Relaxed point defects in MgN3Ti2CSc (R3m)

Each is one defect in a periodic cell, named by the atoms that it adds and removes. Nearby atoms may have rearranged, and its site needn't be the most stable one. Unless it was free, the lattice is the bulk crystal's, which may come from another functional.

Cu in place of one Mg atom (C12CuMg11N36Sc12Ti24), relaxed in r2SCAN:
96
Lattice="9.1897 5.3057 0 0 -10.6113 0 3.0632 -3.5371 -10.1501" pbc="T T T"
Mg 4.589 -11.507 -10.102
Mg 3.063 -8.844 -10.101
Mg 6.127 -8.842 -10.105
Mg 9.202 -8.842 -10.102
Mg 4.589 -6.18 -10.102
Mg 7.657 -6.19 -10.101
Mg 10.727 -6.201 -10.101
Mg 6.115 -3.536 -10.102
Mg 9.19 -3.537 -10.104
Mg 7.659 -0.885 -10.102
Mg 10.728 -0.875 -10.103
Cu 3.062 -3.536 -9.725
N 3.063 -12.327 -8.801
N 4.596 -9.722 -8.832
N 7.653 -9.728 -8.832
N 3.063 -7.066 -8.838
N 6.13 -7.078 -8.83
N 9.197 -7.078 -8.835
N 4.641 -4.448 -8.804
N 7.664 -4.423 -8.828
N 10.719 -4.416 -8.829
N 6.119 -1.774 -8.838
N 9.186 -1.773 -8.83
N 10.675 0.858 -8.804
Ti 3.063 -10.614 -7.676
Ti 6.131 -10.606 -7.681
Ti 4.599 -7.963 -7.681
Ti 7.653 -7.957 -7.68
Ti 10.715 -7.954 -7.677
Ti 3.063 -5.312 -7.68
Ti 6.124 -5.303 -7.676
Ti 9.186 -5.3 -7.676
Ti 7.664 -2.651 -7.679
Ti 10.72 -2.658 -7.68
Ti 4.599 -2.647 -7.679
Ti 9.193 0 -7.678
C 3.063 -8.839 -6.426
C 6.128 -8.843 -6.433
C 4.595 -6.193 -6.424
C 7.663 -6.191 -6.423
C 10.716 -6.187 -6.417
C 3.062 -3.537 -6.435
C 6.13 -3.535 -6.42
C 9.19 -3.539 -6.427
C 4.598 -0.881 -6.423
C 7.654 -0.887 -6.429
C 10.722 -0.889 -6.424
C 9.186 1.771 -6.42
Sc 1.533 -9.727 -5.06
Sc 4.597 -9.726 -5.07
Sc 3.066 -7.074 -5.07
Sc 6.129 -7.072 -5.064
Sc 9.19 -7.077 -5.06
Sc 1.531 -4.424 -5.069
Sc 4.594 -4.42 -5.069
Sc 7.655 -4.419 -5.06
Sc 3.06 -1.766 -5.062
Sc 6.124 -1.768 -5.07
Sc 9.191 -1.772 -5.064
Sc 7.66 0.883 -5.07
N 3.075 -10.609 -3.652
N 6.115 -5.305 -3.652
N 1.538 -2.665 -3.651
N 4.581 -2.647 -3.652
N 9.189 -0.015 -3.653
N 1.537 -7.951 -3.648
N 4.609 -7.953 -3.649
N 7.651 -7.97 -3.648
N 3.063 -5.304 -3.647
N 9.189 -5.304 -3.63
N 7.654 -2.644 -3.648
N 6.127 0.002 -3.644
Ti 1.535 -6.207 -2.453
Ti 4.607 -6.18 -2.452
Ti 3.048 -3.534 -2.458
Ti 4.584 -0.872 -2.451
Ti 7.654 -0.9 -2.454
Ti 6.142 1.772 -2.46
Ti 3.072 -8.838 -2.447
Ti 7.679 -6.178 -2.411
Ti 9.188 -3.562 -2.415
Ti 6.117 -3.532 -2.444
Ti 1.51 -0.871 -2.408
Ti 9.189 1.756 -2.444
N 1.562 -9.712 -1.412
N 3.066 -7.072 -1.375
N 6.134 -7.068 -1.364
N 1.532 -4.425 -1.374
N 4.593 -4.421 -1.373
N 7.628 -4.405 -1.411
N 3.055 -1.763 -1.365
N 6.123 -1.767 -1.374
N 9.19 -1.777 -1.364
N 4.597 0.883 -1.372
N 7.659 0.881 -1.373
N 9.19 3.503 -1.414

Cu in place of one Sc atom (C12CuMg12N36Sc11Ti24), relaxed in r2SCAN:
96
Lattice="9.1897 5.3057 0 0 -10.6113 0 3.0632 -3.5371 -10.1501" pbc="T T T"
Mg 4.589 -11.493 -10.09
Mg 3.051 -8.852 -10.104
Mg 6.132 -8.849 -10.113
Mg 9.205 -8.846 -10.11
Mg 4.595 -6.191 -10.107
Mg 7.661 -6.185 -10.106
Mg 10.718 -6.191 -10.09
Mg 3.064 -3.54 -10.097
Mg 6.123 -3.52 -10.104
Mg 9.184 -3.532 -10.097
Mg 7.656 -0.882 -10.097
Mg 10.728 -0.892 -10.097
N 3.063 -12.379 -8.804
N 4.579 -9.726 -8.829
N 7.674 -9.725 -8.837
N 3.059 -7.09 -8.833
N 6.127 -7.073 -8.84
N 9.195 -7.086 -8.833
N 4.604 -4.41 -8.83
N 7.648 -4.409 -8.829
N 10.709 -4.428 -8.81
N 6.125 -1.755 -8.814
N 9.19 -1.768 -8.811
N 10.733 0.876 -8.818
Ti 3.053 -10.618 -7.657
Ti 6.126 -10.611 -7.658
Ti 4.569 -7.975 -7.725
Ti 7.686 -7.974 -7.726
Ti 10.733 -7.962 -7.659
Ti 3.064 -5.306 -7.659
Ti 6.127 -5.274 -7.724
Ti 9.19 -5.303 -7.657
Ti 10.71 -2.658 -7.659
Ti 4.592 -2.64 -7.659
Ti 7.659 -2.64 -7.659
Ti 9.2 -0.008 -7.663
C 6.127 -8.864 -6.458
C 4.577 -6.18 -6.457
C 7.676 -6.18 -6.457
C 3.076 -8.834 -6.414
C 10.714 -6.192 -6.409
C 6.127 -3.552 -6.415
C 3.068 -3.543 -6.411
C 9.185 -3.542 -6.41
C 4.598 -0.876 -6.409
C 7.656 -0.877 -6.411
C 10.728 -0.885 -6.412
C 9.176 1.776 -6.418
Cu 6.126 -7.075 -5.697
Sc 4.625 -4.461 -5.05
Sc 1.529 -9.728 -5.044
Sc 4.614 -9.68 -5.047
Sc 3.113 -7.08 -5.049
Sc 9.141 -7.081 -5.049
Sc 7.628 -4.461 -5.047
Sc 1.533 -4.423 -5.049
Sc 3.063 -1.768 -5.04
Sc 6.126 -1.766 -5.046
Sc 9.189 -1.768 -5.039
Sc 7.639 0.931 -5.049
N 3.061 -10.612 -3.636
N 1.534 -7.958 -3.636
N 3.082 -5.315 -3.643
N 9.171 -5.317 -3.641
N 1.532 -2.655 -3.639
N 4.597 -2.652 -3.638
N 7.655 -2.651 -3.636
N 6.125 0.023 -3.641
N 9.191 0 -3.637
N 4.553 -7.981 -3.55
N 7.702 -7.982 -3.55
N 6.126 -5.259 -3.55
Ti 4.633 -6.207 -2.479
Ti 7.635 -6.216 -2.473
Ti 6.125 1.799 -2.466
Ti 3.066 -8.828 -2.436
Ti 1.544 -6.198 -2.427
Ti 3.078 -3.549 -2.43
Ti 6.124 -3.545 -2.439
Ti 9.172 -3.549 -2.417
Ti 1.521 -0.893 -2.427
Ti 4.589 -0.865 -2.426
Ti 7.652 -0.872 -2.423
Ti 9.185 1.768 -2.441
N 1.509 -9.736 -1.352
N 6.13 -7.075 -1.359
N 1.553 -4.435 -1.36
N 4.589 -4.407 -1.356
N 3.063 -1.765 -1.365
N 9.186 -1.769 -1.358
N 6.125 -1.744 -1.353
N 3.045 -7.076 -1.349
N 7.669 -4.407 -1.347
N 4.587 0.875 -1.348
N 7.664 0.869 -1.348
N 9.206 3.535 -1.349

Cu in place of one Ti atom (C12CuMg12N36Sc12Ti23, net moment 0.8 μB), relaxed in r2SCAN:
96
Lattice="9.1897 5.3057 0 0 -10.6113 0 3.0632 -3.5371 -10.1501" pbc="T T T"
Mg 4.586 -11.485 -10.112
Mg 9.205 -8.854 -10.106
Mg 6.128 -8.819 -10.141
Mg 4.619 -6.195 -10.129
Mg 7.635 -6.194 -10.126
Mg 10.714 -6.198 -10.11
Mg 3.069 -3.534 -10.104
Mg 6.126 -3.501 -10.086
Mg 9.183 -3.535 -10.108
Mg 12.239 -3.55 -10.109
Mg 7.668 -0.875 -10.112
Mg 10.728 -0.895 -10.113
N 3.062 -12.384 -8.816
N 4.595 -9.728 -8.825
N 7.657 -9.729 -8.824
N 3.063 -7.077 -8.821
N 6.128 -7.075 -8.844
N 9.191 -7.077 -8.816
N 4.591 -4.417 -8.81
N 7.662 -4.418 -8.814
N 10.715 -4.426 -8.824
N 6.125 -1.76 -8.817
N 9.189 -1.772 -8.825
N 10.727 0.88 -8.819
Ti 3.061 -10.619 -7.671
Ti 6.128 -10.607 -7.688
Ti 4.596 -7.965 -7.689
Ti 7.661 -7.961 -7.685
Ti 10.719 -7.957 -7.671
Ti 3.067 -5.313 -7.685
Ti 6.121 -5.299 -7.675
Ti 9.184 -5.305 -7.683
Ti 7.66 -2.651 -7.673
Ti 10.719 -2.657 -7.681
Ti 4.593 -2.649 -7.667
Ti 9.197 0 -7.674
C 3.063 -8.863 -6.43
C 6.127 -8.844 -6.428
C 4.597 -6.195 -6.433
C 7.651 -6.188 -6.426
C 10.722 -6.194 -6.419
C 3.063 -3.539 -6.404
C 6.123 -3.538 -6.421
C 9.189 -3.539 -6.421
C 4.592 -0.888 -6.418
C 7.664 -0.882 -6.422
C 10.719 -0.89 -6.43
C 9.192 1.766 -6.426
Sc 3.064 -7.102 -5.064
Sc 6.121 -7.077 -5.057
Sc 9.195 -1.771 -5.052
Sc 7.664 0.891 -5.05
Sc 1.524 -9.737 -5.045
Sc 4.602 -9.737 -5.047
Sc 9.178 -7.068 -5.044
Sc 1.544 -4.425 -5.041
Sc 4.582 -4.425 -5.037
Sc 7.651 -4.415 -5.046
Sc 3.062 -1.784 -5.021
Sc 6.136 -1.762 -5.041
N 1.531 -7.984 -3.654
N 4.597 -7.985 -3.655
N 7.638 -7.944 -3.656
N 3.063 -5.445 -3.695
N 9.161 -5.294 -3.653
N 1.461 -2.621 -3.668
N 4.658 -2.623 -3.664
N 7.677 -2.638 -3.654
N 6.155 0.013 -3.654
N 3.063 -10.629 -3.637
N 6.102 -5.299 -3.647
N 9.215 0.008 -3.648
Ti 1.563 -6.147 -2.459
Ti 4.574 -6.149 -2.454
Cu 3.062 -3.551 -2.539
Ti 3.065 -8.826 -2.431
Ti 7.672 -6.186 -2.431
Ti 6.041 -3.542 -2.427
Ti 9.17 -3.526 -2.443
Ti 1.581 -0.9 -2.396
Ti 4.54 -0.902 -2.395
Ti 7.646 -0.881 -2.431
Ti 6.148 1.775 -2.448
Ti 9.276 1.764 -2.435
N 1.531 -9.7 -1.365
N 3.064 -7.07 -1.367
N 6.148 -7.082 -1.369
N 7.677 -4.436 -1.364
N 6.114 -1.77 -1.358
N 9.168 -1.777 -1.368
N 4.595 0.911 -1.367
N 7.641 0.869 -1.367
N 9.201 3.537 -1.358
N 1.463 -4.46 -1.345
N 4.672 -4.464 -1.34
N 3.063 -1.612 -1.305

Cu in place of one C atom (C11CuMg12N36Sc12Ti24), relaxed in r2SCAN:
96
Lattice="9.1897 5.3057 0 0 -10.6113 0 3.0632 -3.5371 -10.1501" pbc="T T T"
Mg 4.586 -11.466 -10.126
Mg 3.065 -8.864 -10.109
Mg 9.162 -8.867 -10.127
Mg 6.126 -8.839 -10.105
Mg 4.631 -6.202 -10.123
Mg 7.636 -6.18 -10.105
Mg 10.735 -6.153 -10.126
Mg 6.153 -3.563 -10.128
Mg 3.059 -3.534 -10.064
Mg 9.194 -3.534 -10.107
Mg 7.678 -0.879 -10.108
Mg 10.682 -0.892 -10.126
N 3.062 -7.104 -8.867
N 9.163 -7.058 -8.867
N 6.153 -1.754 -8.871
N 3.063 -12.397 -8.805
N 4.603 -9.715 -8.826
N 7.643 -9.728 -8.827
N 6.133 -7.086 -8.823
N 4.578 -4.411 -8.801
N 7.674 -4.421 -8.826
N 10.715 -4.408 -8.829
N 9.182 -1.781 -8.829
N 10.735 0.894 -8.805
Ti 10.507 -7.836 -7.802
Ti 3.062 -5.55 -7.802
Ti 4.81 -2.532 -7.804
Ti 6.193 -10.559 -7.668
Ti 4.607 -8.043 -7.666
Ti 7.579 -7.927 -7.665
Ti 9.123 -5.254 -7.666
Ti 10.711 -2.737 -7.667
Ti 7.738 -2.624 -7.667
Ti 3.064 -10.664 -7.63
Ti 6.082 -5.281 -7.63
Ti 9.232 0.025 -7.631
Cu 3.066 -3.533 -6.565
C 3.063 -8.863 -6.422
C 6.126 -8.843 -6.429
C 4.57 -6.166 -6.426
C 7.641 -6.18 -6.421
C 10.729 -6.224 -6.427
C 6.094 -3.527 -6.427
C 9.19 -3.538 -6.43
C 4.586 -0.919 -6.428
C 7.675 -0.874 -6.423
C 10.746 -0.861 -6.428
C 9.222 1.779 -6.427
Sc 1.527 -9.723 -5.055
Sc 4.598 -9.724 -5.059
Sc 3.063 -7.071 -5.075
Sc 6.128 -7.08 -5.056
Sc 9.193 -7.076 -5.071
Sc 7.664 -4.42 -5.055
Sc 6.123 -1.772 -5.076
Sc 9.189 -1.775 -5.057
Sc 7.653 0.887 -5.059
Sc 4.68 -4.469 -4.934
Sc 3.062 -1.672 -4.931
Sc 10.638 0.838 -4.936
N 3.063 -10.603 -3.642
N 1.531 -7.964 -3.642
N 4.595 -7.964 -3.643
N 7.652 -7.954 -3.642
N 3.063 -5.302 -3.638
N 6.134 -5.311 -3.643
N 9.184 -5.303 -3.638
N 1.536 -2.655 -3.638
N 4.589 -2.654 -3.638
N 7.664 -2.649 -3.642
N 6.132 0.002 -3.643
N 9.183 -0.006 -3.644
Ti 3.063 -8.839 -2.452
Ti 7.666 -6.189 -2.452
Ti 9.189 -3.541 -2.456
Ti 7.653 -0.884 -2.464
Ti 6.126 1.768 -2.467
Ti 1.532 -6.206 -2.43
Ti 4.592 -6.208 -2.429
Ti 3.064 -3.539 -2.441
Ti 6.143 -3.53 -2.417
Ti 1.511 -0.87 -2.416
Ti 4.615 -0.873 -2.429
Ti 9.174 1.777 -2.417
N 1.534 -9.731 -1.352
N 3.062 -7.074 -1.355
N 7.651 -4.417 -1.352
N 6.128 -1.768 -1.355
N 4.596 0.877 -1.358
N 7.661 0.888 -1.358
N 6.121 -7.073 -1.348
N 1.531 -4.422 -1.349
N 4.596 -4.424 -1.349
N 3.064 -1.768 -1.339
N 9.194 -1.766 -1.348
N 9.189 3.535 -1.349

Cu in place of one N atom (C12CuMg12N35Sc12Ti24), relaxed in r2SCAN:
96
Lattice="9.1897 5.3057 0 0 -10.6113 0 3.0632 -3.5371 -10.1501" pbc="T T T"
Mg 4.591 -11.493 -10.098
Mg 3.056 -8.846 -10.1
Mg 9.198 -8.847 -10.107
Mg 10.72 -6.195 -10.098
Mg 3.066 -3.537 -10.103
Mg 6.126 -3.526 -10.1
Mg 9.185 -3.532 -10.102
Mg 7.662 -0.882 -10.105
Mg 10.722 -0.89 -10.105
N 3.063 -12.38 -8.828
N 4.575 -9.718 -8.828
N 7.679 -9.718 -8.83
N 3.06 -7.097 -8.828
N 9.193 -7.096 -8.828
N 4.612 -4.408 -8.829
N 7.64 -4.407 -8.828
N 10.701 -4.432 -8.829
N 9.19 -1.768 -8.829
N 6.127 -1.745 -8.829
N 10.741 0.873 -8.831
Cu 6.126 -7.076 -8.636
Ti 2.99 -10.66 -7.658
Ti 6.126 -10.565 -7.666
Ti 10.8 -7.998 -7.662
Ti 3.103 -5.33 -7.666
Ti 9.15 -5.328 -7.665
Ti 10.642 -2.692 -7.661
Ti 4.589 -2.565 -7.66
Ti 7.662 -2.565 -7.661
Ti 9.263 -0.049 -7.662
Ti 4.35 -8.099 -7.588
Ti 7.903 -8.1 -7.589
Ti 6.127 -5.024 -7.588
C 6.127 -8.846 -6.458
C 4.594 -6.189 -6.46
C 7.66 -6.189 -6.458
C 3.02 -8.867 -6.395
C 10.727 -6.19 -6.419
C 3.062 -3.532 -6.42
C 6.127 -3.487 -6.397
C 9.191 -3.531 -6.417
C 4.59 -0.888 -6.419
C 7.662 -0.889 -6.418
C 10.715 -0.886 -6.42
C 9.233 1.743 -6.398
Sc 6.128 -7.075 -5.136
Sc 4.591 -4.413 -5.051
Sc 3.063 -1.771 -5.061
Sc 9.187 -1.77 -5.06
Sc 4.589 -9.73 -5.048
Sc 3.056 -7.075 -5.048
Sc 9.198 -7.077 -5.049
Sc 1.565 -4.439 -5.048
Sc 7.662 -4.415 -5.048
Sc 10.69 -4.437 -5.045
Sc 6.125 -1.733 -5.045
Sc 7.661 0.878 -5.049
N 4.596 -7.953 -3.651
N 7.661 -7.961 -3.65
N 3.075 -5.313 -3.656
N 6.125 -5.306 -3.651
N 9.183 -5.314 -3.651
N 6.122 0.011 -3.651
N 3.062 -10.61 -3.644
N 1.533 -7.956 -3.644
N 1.528 -2.654 -3.649
N 4.599 -2.653 -3.648
N 7.652 -2.657 -3.644
N 9.192 0.003 -3.645
Ti 1.52 -6.199 -2.462
Ti 4.621 -6.196 -2.487
Ti 7.662 -6.203 -2.458
Ti 6.135 -3.542 -2.472
Ti 1.535 -0.878 -2.462
Ti 4.582 -0.861 -2.461
Ti 6.128 1.779 -2.456
Ti 9.19 1.753 -2.473
Ti 3.056 -8.832 -2.444
Ti 3.075 -3.538 -2.44
Ti 9.179 -3.538 -2.433
Ti 7.651 -0.881 -2.434
N 1.526 -9.726 -1.364
N 3.06 -7.091 -1.367
N 6.128 -7.077 -1.369
N 1.532 -4.426 -1.376
N 4.597 -4.421 -1.375
N 7.662 -4.419 -1.363
N 3.063 -1.764 -1.376
N 6.139 -1.757 -1.367
N 9.188 -1.771 -1.364
N 4.595 0.885 -1.363
N 7.656 0.882 -1.363
N 9.179 3.544 -1.367
Mg 3.068 -5.432 -0.046
Mg 1.422 -2.591 -0.041
Mg 4.705 -2.589 -0.041
